Relaxed structures: P63/mmc Pt2B(0001) on P63/mmc WSe2(0001)

4 cells of Pt2B(0001) on 3 of WSe2(0001), with [2-1-10] along [1-100]; the film is strained by −2.3% and −2.3% in the plane and +2.8% along its normal. The learned potential PET-MAD placed the film on the substrate, for up to three pairs of terminations. DFT then relaxed up to 6 Å on each side of the interface, with the rest of the substrate held and the rest of the film rigid, and the same atoms of each slab alone.

The interface (12 B, 24 Pt, 24 Se and 12 W atoms), relaxed in r2SCAN+rVV10:
72
Lattice="0 5.7146 0 -4.949 -2.8573 0 0 0 53.76" pbc="T T F"
Se -4.942 0.946 7.205
Se -1.643 0.946 7.205
Se -3.293 3.803 7.205
W -4.945 -0.959 8.868
W -3.296 1.898 8.868
W -1.646 4.755 8.868
Se -4.945 0.945 10.529
Se -1.646 0.945 10.529
Se -3.295 3.802 10.529
Se -1.65 -0.952 13.845
Se -3.299 1.905 13.845
Se 0 1.905 13.845
W -3.299 -1.905 15.511
W -1.65 0.952 15.511
W 0 3.81 15.511
Se -1.65 -0.952 17.177
Se -3.299 1.905 17.177
Se 0 1.905 17.177
Se -3.299 -1.905 20.386
Se -1.65 0.952 20.386
Se 0 3.81 20.386
W -1.65 -0.952 22.053
W -3.299 1.905 22.053
W 0 1.905 22.053
Se -3.299 -1.905 23.719
Se -1.65 0.952 23.719
Se 0 3.81 23.719
Se -1.649 -0.943 26.959
Se -3.298 1.913 26.959
Se 0 1.914 26.965
W -3.296 -1.898 28.628
W -4.948 0.965 28.628
W -1.651 0.96 28.629
Se -4.944 -0.942 30.302
Se -1.651 -0.946 30.303
Se -3.302 1.915 30.304
Pt -4.84 -0.868 33.027
Pt -2.37 0.555 33.128
Pt -4.843 1.999 33.124
Pt -2.354 3.418 33.124
B -4.013 -2.307 34.523
B -1.54 -0.873 34.547
B -4.025 0.552 34.52
B -1.556 1.977 34.526
Pt -4.847 -0.876 35.956
Pt -2.375 0.553 36.015
Pt -4.841 1.984 36.013
Pt -2.368 3.411 36.009
Pt -4.039 0.523 38.422
Pt -1.565 1.952 38.422
Pt -4.039 3.38 38.422
Pt -1.565 4.809 38.422
B -4.863 -0.906 39.853
B -2.388 0.523 39.853
B -4.863 1.951 39.853
B -2.388 3.38 39.853
Pt -4.037 0.523 41.285
Pt -1.563 1.951 41.285
Pt -4.037 3.38 41.285
Pt -1.563 4.809 41.285
Pt -4.861 -0.91 43.708
Pt -2.387 0.519 43.708
Pt -4.861 1.947 43.708
Pt -2.387 3.376 43.708
B -4.037 0.514 45.196
B -1.562 1.943 45.196
B -4.037 3.371 45.196
B -1.562 4.8 45.196
Pt -4.864 -0.919 46.592
Pt -2.39 0.509 46.592
Pt -4.864 1.938 46.592
Pt -2.39 3.367 46.592

The strained slab of P63/mmc Pt2B(0001) alone (12 B and 24 Pt atoms), relaxed in r2SCAN+rVV10:
36
Lattice="0 5.7146 0 -4.949 -2.8573 0 0 0 26.88" pbc="T T F"
Pt -4.832 -0.861 6.694
Pt -2.358 0.568 6.694
Pt -4.833 1.996 6.694
Pt -2.358 3.425 6.694
B -4.015 -2.299 8.102
B -1.541 -0.871 8.103
B -4.016 0.558 8.103
B -1.541 1.987 8.103
Pt -4.84 -0.864 9.583
Pt -2.365 0.564 9.583
Pt -4.84 1.993 9.582
Pt -2.365 3.421 9.583
Pt -4.017 -2.291 12.009
Pt -1.542 -0.862 12.009
Pt -4.017 0.566 12.009
Pt -1.542 1.995 12.009
B -4.84 -0.863 13.44
B -2.366 0.566 13.44
B -4.84 1.994 13.44
B -2.366 3.423 13.44
Pt -4.015 -2.291 14.871
Pt -1.54 -0.863 14.871
Pt -4.015 0.566 14.871
Pt -1.54 1.995 14.871
Pt -4.839 -0.867 17.295
Pt -2.364 0.562 17.295
Pt -4.839 1.991 17.295
Pt -2.364 3.419 17.295
B -4.014 -2.3 18.783
B -1.54 -0.871 18.783
B -4.014 0.557 18.783
B -1.54 1.986 18.783
Pt -4.842 -0.876 20.179
Pt -2.367 0.553 20.179
Pt -4.842 1.981 20.179
Pt -2.367 3.41 20.179
